Relaxed structures: Cr(110) on Hf-ended SrHfO3(010) (orthorhombic perovskite structure)

The metal film is strained to fit the substrate, and the learned potential PET-MAD placed it. DFT then relaxed the substrate's upper half and the film's two nearest planes, with the rest of the film rigid.

The substrate's slab alone (12 Hf, 36 O and 12 Sr atoms), relaxed in r2SCAN+rVV10:
60
Lattice="0 5.781 0 -17.2612 0 0 0 0 25.3891" pbc="T T F"
O -14.002 0.15 5.5
O -8.248 0.15 5.5
O -2.494 0.15 5.5
O -11.89 3.041 5.5
O -6.136 3.041 5.5
O -0.383 3.041 5.5
Sr -14.285 2.668 5.641
Sr -8.531 2.668 5.641
Sr -2.777 2.668 5.641
Sr -11.607 5.559 5.641
Sr -5.853 5.559 5.641
Sr -0.099 5.559 5.641
O -16.049 1.206 7.228
O -10.296 1.206 7.228
O -4.542 1.206 7.228
O -15.596 4.096 7.228
O -9.842 4.096 7.228
O -4.088 4.096 7.228
Hf -17.254 2.865 7.483
Hf -11.5 2.865 7.483
Hf -5.747 2.865 7.483
Hf -14.391 5.756 7.483
Hf -8.637 5.756 7.483
Hf -2.884 5.756 7.483
O -13.134 1.633 7.822
O -7.38 1.633 7.822
O -1.626 1.633 7.822
O -12.758 4.524 7.822
O -7.004 4.524 7.822
O -1.251 4.524 7.822
O -16.881 2.865 9.566
O -11.127 2.858 9.567
O -5.375 2.884 9.566
O -3.258 5.747 9.566
O -14.763 5.757 9.566
O -9.009 5.773 9.566
Sr -11.558 0.07 9.704
Sr -5.806 0.078 9.702
Sr -0.051 0.07 9.704
Sr -14.333 2.96 9.704
Sr -8.578 2.969 9.701
Sr -2.826 2.961 9.704
O -12.975 1.487 11.316
O -7.224 1.499 11.317
O -1.468 1.487 11.322
O -12.916 4.378 11.322
O -7.161 4.39 11.318
O -1.409 4.378 11.314
Hf -14.441 0.023 11.497
Hf -8.689 0.032 11.498
Hf -2.935 0.021 11.497
Hf -17.203 2.913 11.497
Hf -11.449 2.912 11.498
Hf -5.697 2.921 11.498
O -15.862 1.423 11.782
O -10.112 1.421 11.801
O -4.361 1.421 11.761
O -15.783 4.313 11.781
O -10.026 4.314 11.763
O -4.269 4.31 11.805

The substrate's slab alone (12 Hf, 36 O and 12 Sr atoms), relaxed in r2SCAN+rVV10:
60
Lattice="0 5.781 0 -17.2612 0 0 0 0 25.3891" pbc="T T F"
O -14.002 0.15 5.5
O -8.248 0.15 5.5
O -2.494 0.15 5.5
O -11.89 3.041 5.5
O -6.136 3.041 5.5
O -0.383 3.041 5.5
Sr -14.285 2.668 5.641
Sr -8.531 2.668 5.641
Sr -2.777 2.668 5.641
Sr -11.607 5.559 5.641
Sr -5.853 5.559 5.641
Sr -0.099 5.559 5.641
O -16.049 1.206 7.228
O -10.296 1.206 7.228
O -4.542 1.206 7.228
O -15.596 4.096 7.228
O -9.842 4.096 7.228
O -4.088 4.096 7.228
Hf -17.254 2.865 7.483
Hf -11.5 2.865 7.483
Hf -5.747 2.865 7.483
Hf -14.391 5.756 7.483
Hf -8.637 5.756 7.483
Hf -2.884 5.756 7.483
O -13.134 1.633 7.822
O -7.38 1.633 7.822
O -1.626 1.633 7.822
O -12.758 4.524 7.822
O -7.004 4.524 7.822
O -1.251 4.524 7.822
O -16.877 2.862 9.562
O -11.123 2.862 9.562
O -5.369 2.862 9.562
O -14.772 5.752 9.561
O -9.018 5.752 9.561
O -3.264 5.752 9.561
Sr -11.567 0.103 9.686
Sr -5.814 0.103 9.686
Sr -0.06 0.103 9.686
Sr -14.328 2.993 9.685
Sr -8.574 2.993 9.685
Sr -2.82 2.993 9.685
O -12.995 1.512 11.303
O -7.241 1.512 11.303
O -1.488 1.512 11.303
O -12.904 4.402 11.305
O -7.15 4.402 11.305
O -1.397 4.402 11.305
Hf -14.447 0.033 11.493
Hf -8.694 0.033 11.493
Hf -2.94 0.033 11.493
Hf -17.204 2.924 11.493
Hf -11.45 2.924 11.493
Hf -5.697 2.924 11.493
O -15.897 1.398 11.79
O -10.144 1.398 11.79
O -4.39 1.398 11.79
O -15.757 4.29 11.788
O -10.003 4.29 11.788
O -4.249 4.29 11.788

The strained film alone (64 Cr atoms), relaxed in r2SCAN+rVV10:
64
Lattice="0 5.781 0 -17.2612 0 0 0 0 25.3891" pbc="T T F"
Cr -13.232 0.237 14.046
Cr -8.916 0.237 14.046
Cr -4.601 0.237 14.046
Cr -0.286 0.237 14.046
Cr -15.389 1.682 14.046
Cr -11.074 1.682 14.046
Cr -6.759 1.682 14.046
Cr -2.443 1.682 14.046
Cr -13.232 3.127 14.046
Cr -8.916 3.127 14.046
Cr -4.601 3.127 14.046
Cr -0.286 3.127 14.046
Cr -15.389 4.573 14.046
Cr -11.074 4.573 14.046
Cr -6.759 4.573 14.046
Cr -2.443 4.573 14.046
Cr -15.389 0.237 16.117
Cr -11.074 0.237 16.117
Cr -6.758 0.237 16.117
Cr -2.443 0.237 16.117
Cr -13.231 1.682 16.117
Cr -8.916 1.682 16.117
Cr -4.601 1.682 16.117
Cr -0.285 1.682 16.117
Cr -15.389 3.127 16.117
Cr -11.074 3.127 16.117
Cr -6.758 3.127 16.117
Cr -2.443 3.127 16.117
Cr -13.231 4.573 16.117
Cr -8.916 4.573 16.117
Cr -4.601 4.573 16.117
Cr -0.285 4.573 16.117
Cr -13.231 0.237 18.194
Cr -8.916 0.237 18.194
Cr -4.601 0.237 18.194
Cr -0.285 0.237 18.194
Cr -15.389 1.682 18.194
Cr -11.073 1.682 18.194
Cr -6.758 1.682 18.194
Cr -2.443 1.682 18.194
Cr -13.231 3.127 18.194
Cr -8.916 3.127 18.194
Cr -4.601 3.127 18.194
Cr -0.285 3.127 18.194
Cr -15.389 4.573 18.194
Cr -11.073 4.573 18.194
Cr -6.758 4.573 18.194
Cr -2.443 4.573 18.194
Cr -15.389 0.237 20.276
Cr -11.073 0.237 20.276
Cr -6.758 0.237 20.276
Cr -2.443 0.237 20.276
Cr -13.231 1.682 20.276
Cr -8.916 1.682 20.276
Cr -4.601 1.682 20.276
Cr -0.285 1.682 20.276
Cr -15.389 3.127 20.276
Cr -11.073 3.127 20.276
Cr -6.758 3.127 20.276
Cr -2.443 3.127 20.276
Cr -13.231 4.573 20.276
Cr -8.916 4.573 20.276
Cr -4.601 4.573 20.276
Cr -0.285 4.573 20.276
